Relaxed point defects in Ag3SbSe4 (I-42m)

Each is one defect in a periodic cell, named by the atoms that it adds and removes. Nearby atoms may have rearranged, and its site needn't be the most stable one. Unless it was free, the lattice is the bulk crystal's, which may come from another functional.

Pd in place of one Ag atom (Ag17PdSb6Se24, charge -1), relaxed in r2SCAN+rVV10:
48
Lattice="3.0199 -9.0597 -5.949 3.0199 9.0597 -5.949 9.0597 -3.0199 5.949" pbc="T T T"
Ag 6.079 -2.986 -8.896
Se 7.599 -4.61 -7.518
Se 10.551 -1.436 -7.522
Se 7.285 1.691 -7.492
Se 4.582 -1.486 -7.363
Se 4.631 4.41 -7.449
Sb 6.071 -5.999 -6
Ag 9.068 -3.011 -5.999
Sb 12.024 -0.006 -5.994
Ag 9.082 2.916 -6.017
Sb 6.125 -0.027 -5.941
Sb 5.934 6.071 -5.928
Ag 3.03 9.042 -5.944
Se 7.499 4.592 -4.575
Se 7.514 -7.474 -4.505
Se 4.46 -4.712 -4.464
Se 10.66 -4.554 -4.492
Se 13.582 -1.38 -4.501
Se 4.569 1.383 -4.508
Se 10.587 1.443 -4.458
Se 7.477 -1.607 -4.423
Se 4.611 7.626 -4.378
Pd 2.895 -5.98 -3.065
Ag 6.107 2.956 -3.096
Ag 9.076 -6.014 -2.983
Ag 5.928 -3.169 -3.002
Ag 12.177 -3.006 -2.991
Ag 9.026 -0.08 -2.994
Ag 8.995 6.027 -3.015
Ag 3.034 -0.037 -2.95
Ag 5.967 -8.813 -2.829
Ag 12.095 2.925 -2.848
Se 10.525 -7.618 -1.494
Se 7.592 -4.492 -1.467
Se 4.479 -1.617 -1.455
Se 10.545 -1.618 -1.474
Se 7.614 1.531 -1.492
Se 1.569 1.551 -1.482
Se 10.509 4.502 -1.487
Ag 12.049 -6.056 0.025
Sb 9.071 -3.059 0.017
Ag 6.011 -0.002 -0.015
Ag 12.03 -0.009 0
Sb 9.06 3.02 -0.018
Se 10.484 -4.529 1.529
Se 7.598 -1.581 1.457
Se 10.554 1.602 1.473
Ag 9.089 -0.013 2.928

Pd in place of one Ag atom (Ag17PdSb6Se24, charge -3), loosely relaxed in r2SCAN+rVV10:
48
Lattice="3.0199 -9.0597 -5.949 3.0199 9.0597 -5.949 9.0597 -3.0199 5.949" pbc="T T T"
Ag 6.004 -3.063 -9.058
Ag 5.975 3.019 -8.895
Ag 8.975 -0.294 -8.663
Se 10.966 -1.451 -7.577
Se 7.612 -4.483 -7.533
Se 4.576 4.714 -7.51
Se 4.589 -1.49 -7.411
Se 7.56 1.515 -7.373
Ag 9.262 -2.865 -6.156
Sb 6.122 -5.913 -5.987
Sb 6.035 0.048 -5.969
Sb 6.022 5.983 -5.759
Pd 3.45 -8.563 -5.733
Sb 12.007 0.086 -5.731
Se 10.597 -4.646 -4.586
Se 7.561 -1.413 -4.562
Se 4.597 -4.551 -4.466
Se 13.68 -1.563 -4.498
Se 4.555 1.486 -4.502
Se 4.422 7.714 -4.508
Se 7.253 -7.545 -4.359
Se 10.492 1.802 -4.335
Se 7.669 4.37 -4.34
Ag 9.207 -6.329 -3.166
Ag 12.083 -3.105 -3.087
Ag 6.058 -2.921 -2.983
Ag 2.901 -0.009 -3.033
Ag 9.03 0.149 -2.941
Ag 6.175 2.832 -2.829
Ag 11.772 3.408 -2.714
Ag 9.391 5.4 -2.735
Se 7.773 -4.488 -1.736
Se 10.597 -1.538 -1.591
Se 1.601 1.786 -1.608
Se 4.329 -1.63 -1.493
Se 10.549 -7.681 -1.384
Se 7.419 1.268 -1.206
Se 10.94 4.878 -0.776
Ag 6.19 -5.79 -0.164
Sb 9.081 3.021 -0.211
Sb 9.052 -2.978 -0.122
Ag 12.086 0.14 -0.116
Ag 12.035 -6.042 0.007
Ag 5.701 -0.19 0.214
Se 10.417 -4.476 1.42
Se 10.4 1.516 1.441
Se 7.413 -1.824 1.49
Ag 8.792 -0.078 2.738

Pd in place of one Ag atom (Ag17PdSb6Se24, charge +1), relaxed in r2SCAN+rVV10:
48
Lattice="3.0199 -9.0597 -5.949 3.0199 9.0597 -5.949 9.0597 -3.0199 5.949" pbc="T T T"
Ag 6.048 -2.989 -8.912
Pd 6.04 3.028 -8.834
Se 7.569 -4.568 -7.489
Se 10.535 -1.457 -7.514
Se 4.591 4.409 -7.474
Se 4.56 -1.482 -7.396
Se 7.47 1.635 -7.445
Sb 6.05 -5.991 -6.027
Sb 6.024 0.023 -5.951
Ag 3.06 -3.072 -5.902
Ag 9.087 -3.023 -5.942
Ag 15.046 -2.973 -5.883
Sb 6.01 6.022 -5.938
Se 7.482 -7.46 -4.524
Se 10.682 -4.542 -4.469
Se 7.465 -1.497 -4.496
Se 4.538 1.423 -4.463
Se 10.574 1.412 -4.502
Se 7.514 4.592 -4.484
Se 4.59 7.542 -4.466
Se 4.503 -4.718 -4.412
Se 13.627 -1.297 -4.421
Ag 9.069 -6.023 -3.027
Ag 5.983 -3.075 -3.015
Ag 12.199 -2.955 -3.006
Ag 2.991 -0.052 -2.955
Ag 9.037 -0.067 -2.971
Ag 12.089 2.92 -2.965
Ag 6.083 2.97 -3.019
Ag 5.993 -8.934 -2.944
Ag 9.076 6.019 -2.923
Se 10.5 -7.573 -1.474
Se 7.62 -4.46 -1.529
Se 4.479 -1.594 -1.455
Se 10.552 -1.593 -1.484
Se 1.557 1.53 -1.47
Se 7.61 1.532 -1.48
Se 10.597 4.461 -1.467
Sb 9.026 -9.08 -0.055
Ag 6.108 -5.982 -0.005
Sb 9.06 -3.011 0.003
Ag 6.03 -0.004 0.013
Ag 12.045 0.007 0.024
Sb 9.065 3.016 -0.009
Se 10.489 -4.517 1.469
Se 7.601 -1.563 1.487
Se 10.517 1.578 1.488
Ag 9.07 0.008 3.017

Pd in place of one Ag atom (Ag17PdSb6Se24, charge +3), relaxed in r2SCAN+rVV10:
48
Lattice="3.0199 -9.0597 -5.949 3.0199 9.0597 -5.949 9.0597 -3.0199 5.949" pbc="T T T"
Ag 6.033 0.067 -11.822
Ag 6.065 -3.019 -8.939
Pd 6.034 2.99 -8.866
Se 4.611 4.47 -7.574
Se 10.528 -1.502 -7.498
Se 7.502 -4.575 -7.403
Se 4.569 -1.542 -7.412
Se 7.478 1.635 -7.447
Sb 6.023 -6.067 -5.968
Sb 6.025 -0.007 -5.962
Sb 12.027 -0.04 -5.995
Ag 3.082 3.057 -5.963
Sb 6.007 6.055 -5.963
Ag 3.049 -3.037 -5.881
Ag 9.084 -3.036 -5.897
Se 7.518 -7.498 -4.5
Se 10.677 -4.58 -4.457
Se 7.497 -1.473 -4.471
Se 4.546 1.437 -4.483
Se 10.577 1.435 -4.506
Se 7.471 4.566 -4.509
Se 4.454 -4.683 -4.362
Se 13.61 -1.357 -4.404
Se 4.589 7.55 -4.444
Ag 9.097 -6.058 -2.971
Ag 6.008 -3.046 -3.026
Ag 12.168 -3.006 -2.962
Ag 2.999 -0.039 -2.968
Ag 6.024 3.031 -2.979
Ag 12.055 2.997 -2.964
Ag 9.039 5.998 -2.958
Ag 6.015 -8.942 -2.913
Ag 9.069 -0.031 -2.944
Se 7.604 -4.478 -1.553
Se 4.5 -1.566 -1.469
Se 10.566 -1.57 -1.481
Se 1.531 1.533 -1.512
Se 7.589 1.558 -1.515
Se 10.58 4.51 -1.455
Se 10.541 -7.607 -1.439
Ag 6.113 -5.968 0.007
Sb 9.041 -3.003 -0.025
Ag 6.073 0.007 0.002
Sb 9.072 3.015 -0.027
Se 10.484 -4.498 1.448
Se 10.554 1.54 1.436
Se 7.584 -1.571 1.486
Ag 9.056 0.027 2.972

Pd in place of one Ag atom (Ag17PdSb6Se24, atomic moments summing to 0.8 μB), relaxed in r2SCAN+rVV10:
48
Lattice="3.0199 -9.0597 -5.949 3.0199 9.0597 -5.949 9.0597 -3.0199 5.949" pbc="T T T"
Ag 6.058 -2.995 -8.902
Pd 5.998 3.051 -8.903
Se 7.576 -4.599 -7.498
Se 10.551 -1.441 -7.511
Se 7.401 1.636 -7.47
Se 4.568 -1.482 -7.385
Se 4.614 4.419 -7.448
Sb 6.046 -5.993 -6.016
Ag 9.083 -3.028 -5.976
Ag 3.034 -3.062 -5.915
Ag 15.064 -2.998 -5.92
Sb 6.051 0.001 -5.95
Sb 5.986 6.046 -5.932
Se 7.485 -7.462 -4.525
Se 10.679 -4.547 -4.483
Se 7.475 -1.529 -4.486
Se 13.61 -1.336 -4.461
Se 4.55 1.402 -4.477
Se 10.558 1.412 -4.498
Se 7.507 4.602 -4.509
Se 4.503 -4.701 -4.427
Se 4.587 7.565 -4.44
Ag 6.096 2.961 -3.056
Ag 9.071 -6.021 -3.031
Ag 5.97 -3.088 -3.004
Ag 12.2 -2.974 -3.009
Ag 2.996 -0.056 -2.963
Ag 9.031 -0.087 -2.964
Ag 5.984 -8.908 -2.923
Ag 12.093 2.885 -2.949
Ag 9.057 6.016 -2.942
Se 10.5 -7.586 -1.484
Se 7.613 -4.475 -1.511
Se 4.475 -1.594 -1.452
Se 10.551 -1.617 -1.475
Se 1.563 1.54 -1.479
Se 7.612 1.535 -1.481
Se 10.575 4.45 -1.486
Sb 9.022 -9.07 -0.048
Ag 6.074 -6.028 -0.03
Sb 9.055 -3.033 0.006
Ag 6.03 -0.005 0.005
Ag 12.036 -0.008 0.019
Sb 9.067 3.017 -0.014
Se 10.477 -4.526 1.484
Se 7.599 -1.572 1.48
Se 10.528 1.584 1.481
Ag 9.072 0.003 2.986

Pd in place of one Ag atom (Ag17PdSb6Se24, charge +2, atomic moments summing to 2.4 μB), relaxed in r2SCAN+rVV10:
48
Lattice="3.0199 -9.0597 -5.949 3.0199 9.0597 -5.949 9.0597 -3.0199 5.949" pbc="T T T"
Ag 6.077 -3.027 -8.92
Se 7.415 1.54 -7.457
Se 4.613 4.498 -7.496
Se 7.534 -4.605 -7.43
Se 4.572 -1.513 -7.414
Se 10.599 -1.442 -7.441
Sb 6.043 -6.049 -5.971
Ag 9.086 -3.031 -5.969
Ag 3.038 -9.035 -5.913
Ag 3.029 -3.024 -5.921
Sb 5.996 -0.018 -5.928
Sb 6.03 6.056 -5.939
Se 7.515 -7.48 -4.486
Se 10.689 -4.527 -4.473
Se 7.469 -1.517 -4.486
Se 4.53 1.439 -4.467
Se 10.568 1.436 -4.475
Se 7.492 4.576 -4.495
Se 4.461 -4.653 -4.403
Se 13.647 -1.366 -4.414
Se 4.602 7.536 -4.435
Pd 3.021 -6.023 -2.962
Ag 9.113 -6.019 -3.02
Ag 5.974 -3.048 -2.98
Ag 12.185 -2.975 -2.972
Ag 2.964 -0.05 -2.981
Ag 9.025 -0.063 -2.97
Ag 6.063 2.982 -3.008
Ag 9.034 6.022 -2.956
Ag 6.031 -8.96 -2.921
Ag 12.067 2.974 -2.948
Se 10.547 -7.589 -1.483
Se 7.592 -4.503 -1.524
Se 10.533 -1.585 -1.475
Se 4.475 -1.545 -1.454
Se 1.55 1.554 -1.488
Se 7.612 1.557 -1.479
Se 10.567 4.504 -1.463
Sb 9.053 -9.026 -0.019
Ag 6.056 -6.042 -0.021
Sb 9.025 -3.024 -0.019
Ag 6.068 0.004 0.01
Ag 12.079 0.019 -0.013
Sb 9.082 3.028 -0.014
Se 10.469 -4.509 1.451
Se 7.595 -1.576 1.487
Se 10.548 1.571 1.459
Ag 9.079 0.009 2.953

One Ag vacancy (Ag17Sb6Se24), relaxed in r2SCAN+rVV10:
47
Lattice="3.0199 -9.0597 -5.949 3.0199 9.0597 -5.949 12.0796 24.1592 0" pbc="T T T"
Ag 17.983 24.294 -11.669
Se 13.721 16.579 -10.405
Se 7.488 4.107 -10.187
Ag 8.793 6.094 -9.219
Ag 15.336 24.114 -9.103
Ag 8.973 12.131 -8.961
Ag 12.084 15.075 -8.995
Ag 15.145 18.168 -8.814
Se 7.142 1.541 -7.659
Se 4.849 4.507 -7.631
Se 10.63 10.675 -7.472
Se 13.641 25.508 -7.461
Se 7.507 7.543 -7.42
Se 7.439 13.563 -7.373
Se 13.561 13.593 -7.35
Se 10.645 16.635 -7.393
Se 13.523 19.62 -7.35
Se 4.507 -1.559 -7.32
Ag 8.897 2.942 -6.232
Ag 15.208 27.301 -6.166
Sb 6.015 0.011 -6
Sb 5.992 6.065 -5.998
Ag 9.155 9.04 -5.97
Sb 12.092 24.13 -5.976
Sb 6.032 12.046 -5.879
Sb 12.08 12.088 -5.938
Ag 9.053 15.089 -5.881
Sb 12.071 18.124 -5.887
Ag 3.139 -3.179 -5.679
Se 7.478 4.575 -4.556
Se 10.505 19.652 -4.587
Se 4.52 1.459 -4.527
Se 7.547 10.556 -4.476
Se 7.488 16.731 -4.457
Se 13.566 28.686 -4.544
Se 4.633 7.559 -4.437
Se 10.621 13.488 -4.407
Se 13.417 22.586 -4.446
Se 13.623 16.991 -4.247
Ag 2.953 -0.063 -3.052
Ag 2.984 6.088 -3.031
Ag 9.187 18.112 -2.896
Ag 6.036 9.207 -2.755
Ag 8.916 12.092 -2.846
Ag 11.988 20.947 -2.802
Se 7.463 13.803 -1.54
Se 1.567 1.504 -1.412
